Relaxed surfaces of Hg5Te4Se (R3m)

Miller indices refer to the conventional cell with roughly a = 4.7 Å, c = 56.9 Å. A slab's termination, or an adsorbate's site, needn't be the most stable one. Unless it was free, the lattice is the bulk crystal's, which may come from another functional.

A (11-20) slab (25 Hg, 5 Se and 20 Te atoms), relaxed in r2SCAN+rVV10:
50
Lattice="7.9046 0 0 2.6349 18.6077 0 0 0 23.3874" pbc="T T F"
Te 2.604 4.347 6.821
Te 7.879 8.175 6.818
Te 5.222 11.956 6.814
Te 2.579 15.842 6.866
Se 5.357 0.752 7.218
Hg 2.35 6.987 7.64
Hg 7.614 10.808 7.646
Hg 4.92 14.585 7.637
Hg 4.972 3.283 7.727
Hg 10.328 18.399 7.95
Hg 4.084 11.098 9.216
Hg 9.324 14.911 9.227
Hg 1.496 3.546 9.257
Hg 6.762 7.37 9.252
Hg 4.105 0.018 9.423
Te 6.743 4.526 9.435
Te 4.059 8.254 9.408
Te 9.318 12.069 9.415
Te 6.632 15.792 9.449
Se 1.498 0.868 9.588
Se 5.362 0.846 11.694
Hg 5.374 3.538 11.694
Te 2.706 4.443 11.694
Hg 2.712 7.267 11.694
Te 7.964 8.254 11.694
Hg 7.959 11.088 11.694
Te 5.266 11.946 11.694
Hg 5.26 14.763 11.694
Te 2.617 15.774 11.694
Hg 2.662 18.603 11.694
Se 1.498 0.868 13.799
Te 6.632 15.792 13.938
Hg 4.105 0.018 13.964
Te 6.743 4.526 13.953
Te 4.059 8.254 13.979
Te 9.318 12.069 13.972
Hg 1.496 3.546 14.13
Hg 6.762 7.37 14.136
Hg 4.084 11.098 14.172
Hg 9.324 14.911 14.16
Hg 10.328 18.399 15.437
Hg 4.972 3.283 15.66
Hg 2.35 6.987 15.747
Hg 7.614 10.808 15.742
Hg 4.92 14.585 15.75
Se 5.357 0.752 16.169
Te 2.579 15.842 16.521
Te 2.604 4.347 16.567
Te 7.879 8.175 16.57
Te 5.222 11.956 16.574

A (11-20) slab with Hg2Te2 beyond the crystal's formula (52 Hg, 10 Se and 42 Te atoms), relaxed in r2SCAN+rVV10:
104
Lattice="7.9046 0 0 -2.6349 37.2155 0 0 0 27.9511" pbc="T T F"
Te 4.81 34.761 6.924
Hg -0.768 34.784 8.141
Hg 4.32 32.589 8.371
Te 6.484 4.332 9.106
Te 3.89 8.131 9.116
Te 1.275 11.929 9.091
Te 1.383 22.91 9.122
Te -1.215 26.621 9.128
Te 3.955 30.054 9.106
Te 6.56 15.804 9.159
Se 1.376 0.743 9.531
Se 4.089 19.301 9.514
Te 1.509 34.594 9.496
Hg 6.277 6.977 9.935
Hg 3.652 10.767 9.941
Hg 0.996 14.552 9.933
Hg 0.933 3.286 10.023
Hg 3.74 21.828 10.038
Hg 1.206 25.524 10.011
Hg -1.355 29.204 10.008
Hg 6.429 18.353 10.255
Hg 3.698 0.095 10.385
Te 4.994 34.257 11.423
Hg 0.116 11.097 11.486
Hg 5.372 14.894 11.511
Hg 0.206 22.181 11.544
Hg 5.432 3.583 11.589
Hg 2.789 7.307 11.552
Hg 5.416 26.012 11.559
Hg 2.759 30.009 11.636
Te 2.738 4.463 11.738
Te 0.1 8.246 11.67
Te 5.352 12.042 11.7
Te 2.691 15.774 11.739
Hg 2.782 18.621 11.7
Te 5.461 23.14 11.732
Te 2.779 26.991 11.715
Te 0.068 30.824 11.682
Hg -0.173 33.835 11.669
Hg -2.469 36.983 11.741
Se 0.204 19.479 11.878
Se 5.528 0.912 11.962
Se 1.405 0.719 13.976
Hg 1.369 3.396 13.976
Te 6.672 4.495 13.976
Hg 6.674 7.331 13.976
Te 3.993 8.219 13.976
Hg 3.992 11.058 13.976
Te 1.304 11.907 13.976
Hg 1.328 14.72 13.976
Te 6.592 15.729 13.976
Hg -1.244 18.553 13.976
Se 4.085 19.383 13.976
Hg 4.148 22.055 13.976
Te 1.474 22.994 13.976
Hg 1.585 25.795 13.976
Te -1.134 26.765 13.976
Hg -1.003 29.544 13.976
Te 4.168 30.605 13.976
Hg 4.339 33.479 13.976
Te 1.364 34.292 13.976
Hg 1.375 37.082 13.976
Se 5.528 0.912 15.989
Se 0.204 19.479 16.073
Te 2.738 4.463 16.213
Te 2.691 15.774 16.212
Te 5.461 23.14 16.219
Te 2.779 26.991 16.236
Hg -2.469 36.983 16.21
Te 0.1 8.246 16.281
Te 5.352 12.042 16.251
Hg 2.782 18.621 16.251
Hg 2.759 30.009 16.315
Te 0.068 30.824 16.269
Hg -0.173 33.835 16.282
Hg 5.432 3.583 16.362
Hg 2.789 7.307 16.399
Hg 5.372 14.894 16.44
Hg 0.206 22.181 16.407
Hg 5.416 26.012 16.392
Hg 0.116 11.097 16.465
Te 4.994 34.257 16.528
Hg 3.698 0.095 17.566
Hg 6.429 18.353 17.696
Hg 0.933 3.286 17.928
Hg 3.74 21.828 17.913
Hg 1.206 25.524 17.94
Hg -1.355 29.204 17.943
Hg 6.277 6.977 18.016
Hg 3.652 10.767 18.01
Hg 0.996 14.552 18.018
Se 1.376 0.743 18.42
Se 4.089 19.301 18.437
Te 1.509 34.594 18.455
Te 6.484 4.332 18.845
Te 3.89 8.131 18.835
Te 6.56 15.804 18.792
Te 1.383 22.91 18.83
Te -1.215 26.621 18.823
Te 3.955 30.054 18.845
Te 1.275 11.929 18.86
Hg 4.32 32.589 19.58
Hg -0.768 34.784 19.81
Te 4.81 34.761 21.027

A (11-20) slab with Hg2 beyond the crystal's formula (52 Hg, 10 Se and 40 Te atoms), relaxed in r2SCAN+rVV10:
102
Lattice="7.9046 0 0 -2.6349 37.2155 0 0 0 27.9511" pbc="T T F"
Hg 6.128 0.818 8.303
Te 6.587 4.335 9.112
Te 3.955 8.162 9.106
Te 1.305 11.942 9.1
Te 1.325 22.943 9.109
Te -1.307 26.759 9.106
Te 3.947 30.541 9.104
Te 1.304 34.411 9.147
Te 6.571 15.829 9.157
Se 1.492 0.735 9.493
Se 4.075 19.341 9.507
Hg 6.33 6.981 9.938
Hg 3.695 10.795 9.937
Hg 1.005 14.568 9.93
Hg 1.073 25.582 9.932
Hg -1.567 29.389 9.936
Hg 3.654 33.168 9.925
Hg 1.054 3.26 9.997
Hg 3.688 21.87 10.015
Hg 1.267 37.009 10.129
Hg 6.413 18.383 10.24
Hg 5.48 3.496 11.544
Hg 2.847 7.343 11.539
Hg 0.162 11.079 11.496
Hg 5.399 14.897 11.511
Hg 0.21 22.149 11.543
Hg 5.476 25.961 11.539
Hg 2.797 29.699 11.505
Hg 0.131 33.508 11.506
Hg 0.163 0.036 11.667
Te 2.825 4.5 11.71
Te 0.146 8.24 11.696
Te 5.4 12.054 11.701
Te 2.714 15.781 11.736
Hg 2.803 18.616 11.701
Te 5.456 23.117 11.72
Te 2.778 26.855 11.695
Te 0.127 30.661 11.701
Te 5.355 34.409 11.721
Se 5.473 0.842 11.944
Se 0.209 19.469 11.877
Se 1.398 0.847 13.976
Hg 1.448 3.544 13.976
Te 6.683 4.438 13.976
Hg 6.692 7.261 13.976
Te 4.041 8.242 13.976
Hg 4.031 11.08 13.976
Te 1.343 11.931 13.976
Hg 1.337 14.744 13.976
Te 6.604 15.757 13.976
Hg -1.271 18.584 13.976
Se 4.073 19.431 13.976
Hg 4.093 22.117 13.976
Te 1.427 23.037 13.976
Hg 1.432 25.86 13.976
Te -1.222 26.843 13.976
Hg -1.233 29.675 13.976
Te 3.989 30.556 13.976
Hg 4.003 33.375 13.976
Te 1.34 34.343 13.976
Hg 1.262 37.155 13.976
Se 5.473 0.842 16.007
Se 0.209 19.469 16.074
Te 2.825 4.5 16.241
Te 2.714 15.781 16.215
Te 5.456 23.117 16.231
Te 5.355 34.409 16.23
Hg 0.163 0.036 16.284
Te 0.146 8.24 16.256
Te 5.4 12.054 16.25
Hg 2.803 18.616 16.25
Te 2.778 26.855 16.256
Te 0.127 30.661 16.25
Hg 5.48 3.496 16.407
Hg 2.847 7.343 16.412
Hg 5.399 14.897 16.44
Hg 0.21 22.149 16.408
Hg 5.476 25.961 16.412
Hg 2.797 29.699 16.446
Hg 0.131 33.508 16.445
Hg 0.162 11.079 16.455
Hg 6.413 18.383 17.711
Hg 1.267 37.009 17.822
Hg 3.688 21.87 17.936
Hg 1.054 3.26 17.954
Hg 6.33 6.981 18.013
Hg 3.695 10.795 18.014
Hg 1.005 14.568 18.022
Hg 1.073 25.582 18.019
Hg -1.567 29.389 18.015
Hg 3.654 33.168 18.026
Se 4.075 19.341 18.445
Se 1.492 0.735 18.458
Te 6.587 4.335 18.839
Te 3.955 8.162 18.845
Te 6.571 15.829 18.794
Te 1.325 22.943 18.842
Te -1.307 26.759 18.846
Te 3.947 30.541 18.847
Te 1.304 34.411 18.804
Te 1.305 11.942 18.851
Hg 6.128 0.818 19.648

A (11-20) slab with Hg4Se2 beyond the crystal's formula (54 Hg, 12 Se and 40 Te atoms), relaxed in r2SCAN+rVV10:
106
Lattice="7.9046 0 0 -2.6349 37.2155 0 0 0 27.9511" pbc="T T F"
Se 5.221 0.785 7.36
Hg 3.775 2.948 8.03
Hg 7.406 0.926 8.477
Te 6.774 4.508 9.065
Te 3.953 8.16 9.114
Te 1.296 11.94 9.098
Te 6.569 15.83 9.135
Te 1.293 22.905 9.102
Te -1.333 26.727 9.104
Te 3.927 30.454 9.114
Te 1.227 34.216 9.145
Hg 1.576 3.915 9.222
Se 4.054 19.32 9.498
Hg 1.769 36.817 9.725
Se 1.543 0.9 9.842
Hg 6.379 7.17 9.935
Hg 3.682 10.797 9.933
Hg 0.996 14.568 9.923
Hg 1.041 25.54 9.933
Hg 3.66 21.847 10.012
Hg -1.57 29.343 9.97
Hg 3.632 33.056 9.956
Hg 6.395 18.378 10.234
Hg 5.61 3.658 11.466
Hg 0.197 11.044 11.509
Hg 5.406 14.884 11.484
Hg 0.179 22.122 11.541
Hg 5.423 25.94 11.527
Hg 2.702 29.686 11.509
Hg 3.006 7.272 11.62
Hg 0.049 33.594 11.588
Te 2.898 4.487 11.711
Te 0.267 8.223 11.724
Te 5.429 12.046 11.669
Te 2.716 15.764 11.729
Hg 2.79 18.596 11.697
Te 5.425 23.093 11.716
Te 2.73 26.832 11.695
Te 0.065 30.686 11.722
Te 5.264 34.451 11.705
Se 5.316 0.917 11.816
Hg 7.881 0.133 11.862
Se 0.192 19.443 11.88
Se 1.434 0.866 13.976
Hg 1.524 3.575 13.976
Te 6.758 4.422 13.976
Hg 6.739 7.255 13.976
Te 4.141 8.352 13.976
Hg 4.042 11.216 13.976
Te 1.343 11.966 13.976
Hg 1.314 14.787 13.976
Te 6.574 15.743 13.976
Hg -1.298 18.567 13.976
Se 4.049 19.414 13.976
Hg 4.069 22.1 13.976
Te 1.398 23 13.976
Hg 1.404 25.816 13.976
Te -1.26 26.777 13.976
Hg -1.237 29.589 13.976
Te 3.962 30.473 13.976
Hg 4.101 33.257 13.976
Te 1.389 34.333 13.976
Hg 1.33 37.12 13.976
Hg 7.881 0.133 16.089
Se 5.316 0.917 16.135
Se 0.192 19.443 16.071
Te 2.898 4.487 16.241
Te 0.267 8.223 16.227
Te 2.716 15.764 16.222
Te 5.425 23.093 16.235
Te 0.065 30.686 16.229
Te 5.264 34.451 16.246
Hg 3.006 7.272 16.331
Te 5.429 12.046 16.282
Hg 2.79 18.596 16.254
Te 2.73 26.832 16.256
Hg 0.197 11.044 16.443
Hg 0.179 22.122 16.41
Hg 5.423 25.94 16.424
Hg 2.702 29.686 16.442
Hg 0.049 33.594 16.363
Hg 5.61 3.658 16.486
Hg 5.406 14.884 16.467
Hg 6.395 18.378 17.717
Hg 3.66 21.847 17.939
Hg 6.379 7.17 18.016
Hg 3.682 10.797 18.018
Hg 0.996 14.568 18.028
Hg 1.041 25.54 18.018
Hg -1.57 29.343 17.981
Hg 3.632 33.056 17.995
Se 1.543 0.9 18.109
Hg 1.769 36.817 18.226
Se 4.054 19.32 18.453
Hg 1.576 3.915 18.729
Te 3.953 8.16 18.837
Te 6.569 15.83 18.816
Te 1.293 22.905 18.849
Te -1.333 26.727 18.847
Te 3.927 30.454 18.838
Te 1.227 34.216 18.806
Te 6.774 4.508 18.886
Te 1.296 11.94 18.853
Hg 7.406 0.926 19.474
Hg 3.775 2.948 19.921
Se 5.221 0.785 20.591

A (11-20) slab with Hg2 beyond the crystal's formula (27 Hg, 5 Se and 20 Te atoms), relaxed in r2SCAN+rVV10:
52
Lattice="7.9046 0 0 2.6349 18.6077 0 0 0 27.9511" pbc="T T F"
Hg 6.157 0.81 8.305
Te 6.623 4.324 9.114
Te 3.989 8.139 9.105
Te 9.244 11.921 9.102
Te 6.603 15.788 9.147
Se 1.522 0.718 9.491
Hg 6.37 6.97 9.939
Hg 3.73 10.771 9.935
Hg 8.953 14.548 9.927
Hg 1.089 3.243 9.995
Hg 6.568 18.388 10.128
Hg 5.516 3.485 11.544
Hg 2.875 7.326 11.537
Hg 8.098 11.075 11.504
Hg 5.429 14.882 11.505
Hg 0.192 0.024 11.666
Te 2.859 4.483 11.71
Te 8.085 8.232 11.7
Te 5.427 12.035 11.702
Te 2.75 15.788 11.721
Se 5.502 0.829 11.944
Se 1.429 0.828 13.976
Hg 1.486 3.523 13.976
Te 6.721 4.422 13.976
Hg 6.725 7.243 13.976
Te 4.073 8.219 13.976
Hg 4.06 11.053 13.976
Te 9.285 11.936 13.976
Hg 9.302 14.756 13.976
Te 6.639 15.718 13.976
Hg 6.564 18.529 13.976
Se 5.502 0.829 16.008
Te 2.859 4.483 16.241
Te 5.427 12.035 16.249
Te 2.75 15.788 16.23
Hg 0.192 0.024 16.285
Te 8.085 8.232 16.252
Hg 5.516 3.485 16.407
Hg 2.875 7.326 16.414
Hg 8.098 11.075 16.447
Hg 5.429 14.882 16.447
Hg 6.568 18.388 17.823
Hg 1.089 3.243 17.956
Hg 6.37 6.97 18.012
Hg 3.73 10.771 18.016
Hg 8.953 14.548 18.024
Se 1.522 0.718 18.46
Te 6.623 4.324 18.838
Te 3.989 8.139 18.846
Te 9.244 11.921 18.849
Te 6.603 15.788 18.804
Hg 6.157 0.81 19.646

A (11-20) slab with Hg6 beyond the crystal's formula (56 Hg, 10 Se and 40 Te atoms), relaxed in r2SCAN+rVV10:
106
Lattice="7.9046 0 0 -2.6349 37.2155 0 0 0 27.9511" pbc="T T F"
Hg 3.418 4.197 7.918
Hg 5.201 1.509 8.023
Hg 0.959 19.435 8.304
Te 6.824 4.423 9.116
Te 4.07 8.12 9.095
Te 1.423 11.927 9.102
Te 6.697 15.794 9.147
Te 1.435 22.937 9.116
Te -1.196 26.763 9.106
Te 4.057 30.538 9.103
Te 1.422 34.397 9.147
Se 1.534 0.724 9.485
Se 4.24 19.338 9.49
Hg 1.323 3.285 9.905
Hg 3.805 10.758 9.929
Hg 1.144 14.557 9.927
Hg 1.178 25.585 9.942
Hg -1.456 29.395 9.94
Hg 3.777 33.164 9.937
Hg 6.479 7.068 9.956
Hg 3.809 21.865 9.999
Hg -1.258 18.396 10.128
Hg 1.314 36.998 10.095
Hg 5.629 3.523 11.475
Hg 2.982 7.291 11.542
Hg 0.294 11.099 11.521
Hg 5.526 14.876 11.501
Hg 0.328 22.094 11.546
Hg 5.594 25.951 11.538
Hg 2.906 29.693 11.503
Hg 0.252 33.52 11.52
Hg 0.235 0.046 11.664
Te 0.304 8.258 11.73
Te 5.514 12.028 11.689
Te 2.85 15.797 11.715
Hg 2.911 18.643 11.665
Te 5.579 23.104 11.711
Te 2.897 26.849 11.697
Te 0.242 30.665 11.703
Te -2.433 34.408 11.728
Te 2.97 4.474 11.783
Se 5.555 0.86 11.879
Se 0.315 19.438 11.945
Se 1.514 0.782 13.976
Hg 1.51 3.443 13.976
Te 6.793 4.406 13.976
Hg 6.821 7.215 13.976
Te 4.179 8.228 13.976
Hg 4.162 11.058 13.976
Te 1.488 11.97 13.976
Hg 1.492 14.794 13.976
Te 6.724 15.72 13.976
Hg -1.265 18.534 13.976
Se 4.145 19.45 13.976
Hg 4.201 22.149 13.976
Te 1.53 23.038 13.976
Hg 1.541 25.862 13.976
Te -1.111 26.84 13.976
Hg -1.117 29.675 13.976
Te 4.101 30.541 13.976
Hg 4.127 33.355 13.976
Te 1.475 34.361 13.976
Hg 1.436 37.182 13.976
Se 0.315 19.438 16.006
Se 5.555 0.86 16.072
Te 2.97 4.474 16.168
Te 0.304 8.258 16.222
Te 2.85 15.797 16.236
Te 5.579 23.104 16.24
Te 0.242 30.665 16.248
Te -2.433 34.408 16.223
Hg 0.235 0.046 16.287
Te 5.514 12.028 16.262
Hg 2.911 18.643 16.286
Te 2.897 26.849 16.254
Hg 2.982 7.291 16.409
Hg 0.294 11.099 16.43
Hg 0.328 22.094 16.405
Hg 5.594 25.951 16.413
Hg 2.906 29.693 16.448
Hg 0.252 33.52 16.431
Hg 5.629 3.523 16.477
Hg 5.526 14.876 16.451
Hg -1.258 18.396 17.823
Hg 1.314 36.998 17.856
Hg 1.323 3.285 18.047
Hg 6.479 7.068 17.995
Hg 3.805 10.758 18.022
Hg 1.144 14.557 18.024
Hg 3.809 21.865 17.952
Hg 1.178 25.585 18.009
Hg -1.456 29.395 18.011
Hg 3.777 33.164 18.015
Se 1.534 0.724 18.467
Se 4.24 19.338 18.462
Te 6.824 4.423 18.835
Te 1.423 11.927 18.849
Te 6.697 15.794 18.804
Te 1.435 22.937 18.835
Te -1.196 26.763 18.845
Te 4.057 30.538 18.848
Te 1.422 34.397 18.804
Te 4.07 8.12 18.856
Hg 0.959 19.435 19.647
Hg 5.201 1.509 19.928
Hg 3.418 4.197 20.033
